Relaxed structures: R-3m LaCuO2(01-12) on Fm-3m RbF(100)

2 cells of LaCuO2(01-12) on 3 of RbF(100), with [2-1-10] along [011]; the film is strained by +3.1% and −2.1% in the plane and −0.1% along its normal. The learned potential PET-MAD placed the film on the substrate, for up to three pairs of terminations. DFT then relaxed up to 6 Å on each side of the interface, with the rest of the substrate held and the rest of the film rigid, and the same atoms of each slab alone.

The interface (12 Cu, 21 F, 12 La, 24 O and 21 Rb atoms), relaxed in r2SCAN+rVV10:
90
Lattice="3.9514 0 0 0 11.8542 0 0 0 50.4" pbc="T T F"
Rb 0 0.001 7.335
Rb 0 3.952 7.335
Rb 0 7.904 7.335
F 1.975 1.975 7.388
F 1.975 5.927 7.388
F 1.975 9.878 7.388
F 0.001 0.005 10.11
Rb 1.985 1.984 10.14
F 0.001 3.956 10.11
Rb 1.985 5.936 10.14
F 0.001 7.907 10.11
Rb 1.985 9.887 10.14
Rb 0 0 12.935
F 1.976 1.976 12.935
Rb 0 3.951 12.935
F 1.976 5.927 12.935
Rb 0 7.903 12.935
F 1.976 9.879 12.935
F 0 0 15.729
Rb 1.976 1.976 15.729
F 0 3.951 15.729
Rb 1.976 5.927 15.729
F 0 7.903 15.729
Rb 1.976 9.879 15.729
Rb 0 0 18.523
F 1.976 1.976 18.523
Rb 0 3.951 18.523
F 1.976 5.927 18.523
Rb 0 7.903 18.523
F 1.976 9.879 18.523
Rb 1.992 1.92 21.214
F 0.011 4.003 21.238
Rb 1.985 5.911 21.346
F 0.015 11.772 21.334
F 0.011 7.853 21.502
Rb 1.989 9.862 21.5
F 1.99 1.936 23.809
Rb 0.015 3.787 24.012
Rb 0.014 0.161 24.261
Rb 0.014 7.81 24.476
F 1.99 10.042 24.577
F 1.99 5.633 24.874
O 0.016 3.263 26.697
O 0.014 9.116 26.879
La 1.99 4.486 27.233
La 1.99 10.32 27.238
Cu 0.016 1.611 27.365
Cu 0.016 7.507 27.631
O 0.015 11.745 27.859
O 0.016 5.77 27.984
O 1.992 4.236 29.605
O 1.991 10.175 29.597
Cu 1.991 8.493 30.243
Cu 1.991 2.571 30.261
La 0.014 5.517 30.344
La 0.014 11.491 30.296
O 1.99 0.926 30.966
O 1.991 6.859 30.981
O 0.015 5.43 32.744
O 0.015 11.357 32.744
La 1.99 0.792 33.404
Cu 0.012 3.759 33.404
La 1.99 6.719 33.404
Cu 0.012 9.687 33.404
O 0.013 2.086 34.061
O 0.013 8.013 34.061
O 1.991 0.69 35.829
O 1.991 6.617 35.829
La 0.014 1.979 36.489
Cu 1.988 4.947 36.489
La 0.014 7.907 36.489
Cu 1.988 10.874 36.489
O 1.989 3.273 37.146
O 1.989 9.2 37.146
O 0.015 1.873 38.897
O 0.015 7.8 38.897
Cu 0.013 0.215 39.573
La 1.987 3.151 39.572
Cu 0.013 6.142 39.573
La 1.987 9.078 39.572
O 0.013 4.475 40.247
O 0.013 10.402 40.247
O 1.989 3.034 41.945
O 1.989 8.961 41.945
Cu 1.989 1.327 42.474
Cu 1.989 7.255 42.474
La 0.014 4.44 42.578
La 0.014 10.367 42.578
O 1.991 5.58 43.073
O 1.991 11.507 43.073

The strained slab of R-3m LaCuO2(01-12) alone (12 Cu, 12 La and 24 O atoms), relaxed in r2SCAN+rVV10:
48
Lattice="3.9514 0 0 0 11.8542 0 0 0 30.24" pbc="T T F"
O 0.017 3.159 6.946
O 0.017 9.086 6.945
La 1.991 4.299 7.48
La 1.992 10.226 7.479
Cu 0.017 1.491 7.555
Cu 0.018 7.418 7.555
O 0.017 5.718 8.095
O 0.017 11.645 8.095
O 1.992 4.244 9.807
O 1.992 10.171 9.807
Cu 1.992 2.584 10.477
La 0.015 5.58 10.487
Cu 1.992 8.511 10.477
La 0.014 11.507 10.487
O 1.991 0.934 11.159
O 1.991 6.862 11.159
O 0.014 5.438 12.921
O 0.014 11.365 12.921
La 1.989 0.8 13.581
Cu 0.011 3.767 13.582
La 1.989 6.727 13.581
Cu 0.011 9.694 13.582
O 0.012 2.094 14.238
O 0.012 8.021 14.238
O 1.99 0.698 16.006
O 1.99 6.625 16.006
La 0.013 1.987 16.666
Cu 1.987 4.955 16.667
La 0.013 7.914 16.666
Cu 1.987 10.882 16.667
O 1.988 3.281 17.323
O 1.988 9.208 17.323
O 0.014 1.88 19.074
O 0.014 7.808 19.074
La 1.986 3.158 19.749
La 1.986 9.086 19.749
Cu 0.011 0.223 19.75
Cu 0.011 6.15 19.75
O 0.012 4.483 20.424
O 0.012 10.41 20.424
O 1.988 3.041 22.122
O 1.988 8.969 22.122
Cu 1.988 1.335 22.652
Cu 1.988 7.262 22.652
La 0.013 4.447 22.756
La 0.013 10.375 22.756
O 1.99 5.588 23.25
O 1.99 11.515 23.25
